Relaxed surfaces of FeAl2Rh (Pmmn)

Miller indices refer to the conventional cell with roughly a = 2.8 Å, b = 3.4 Å, c = 11.3 Å. A slab's termination, or an adsorbate's site, needn't be the most stable one. Unless it was free, the lattice is the bulk crystal's, which may come from another functional.

A (110) slab (20 Al, 10 Fe and 10 Rh atoms, net moment 25.2 μB), relaxed in r2SCAN:
40
Lattice="4.3225 0 0 0 11.3497 0 0 0 22.973" pbc="T T F"
Al 2.444 4.86 6.993
Al 0.283 6.49 6.993
Al 2.443 2.081 7.152
Al 0.282 9.268 7.152
Fe 0.282 0.605 7.254
Rh 0.283 3.539 7.294
Rh 2.444 7.811 7.294
Fe 2.443 10.745 7.254
Al 0.283 4.889 9.281
Al 2.444 6.46 9.281
Fe 2.444 0.593 9.357
Al 0.283 2.078 9.356
Rh 2.444 3.605 9.355
Rh 0.283 7.745 9.355
Al 2.444 9.272 9.356
Fe 0.282 10.757 9.357
Fe 0.285 0.602 11.486
Al 2.446 2.057 11.486
Rh 0.285 3.602 11.486
Al 2.446 4.881 11.486
Al 0.285 6.468 11.486
Rh 2.446 7.748 11.486
Al 0.285 9.293 11.486
Fe 2.446 10.748 11.486
Fe 2.449 0.593 13.616
Al 0.287 2.078 13.617
Rh 2.448 3.605 13.618
Rh 0.287 7.745 13.618
Al 2.448 9.272 13.617
Fe 0.288 10.757 13.616
Al 0.287 4.889 13.692
Al 2.448 6.46 13.692
Fe 0.288 0.605 15.719
Rh 0.288 3.539 15.679
Rh 2.449 7.811 15.679
Fe 2.449 10.745 15.719
Al 2.449 2.081 15.821
Al 0.288 9.268 15.821
Al 2.449 4.86 15.98
Al 0.287 6.49 15.98

A (111) slab (20 Al, 10 Fe and 10 Rh atoms, net moment 24.3 μB), relaxed in r2SCAN:
40
Lattice="4.3225 0 0 2.0472 11.5531 0 0 0 24.6332" pbc="T T F"
Al 4.607 6.642 7.002
Rh 2.444 7.728 7.57
Al 4.594 9.167 7.636
Fe 2.423 10.423 8.155
Fe 2.525 0.05 8.365
Al 0.353 1.423 8.486
Al 4.654 4.07 8.821
Rh 2.501 2.823 8.884
Al 2.479 5.665 8.923
Rh 4.628 7 9.51
Al 2.457 8.488 9.884
Fe 4.605 9.973 10.14
Fe 2.419 11.155 10.417
Al 2.521 1.05 10.701
Rh 4.667 2.541 10.956
Al 2.501 3.813 11.075
Al 4.654 5.307 11.324
Rh 2.487 6.539 11.556
Al 4.631 8.092 11.885
Fe 2.459 9.54 12.198
Fe 4.595 10.744 12.435
Al 0.375 0.638 12.748
Rh 2.52 2.192 13.077
Al 4.676 3.424 13.31
Al 2.506 4.918 13.558
Rh 4.662 6.189 13.678
Al 2.485 7.681 13.932
Fe 4.635 9.129 14.217
Fe 2.449 10.311 14.494
Al 2.55 0.243 14.749
Rh 0.378 1.731 15.123
Al 2.528 3.066 15.71
Rh 2.506 5.908 15.749
Al 4.675 4.661 15.812
Al 4.654 7.308 16.147
Fe 2.481 8.681 16.269
Fe 4.631 9.861 16.479
Al 2.46 11.117 16.998
Rh 2.562 1.003 17.064
Al 0.399 2.089 17.631
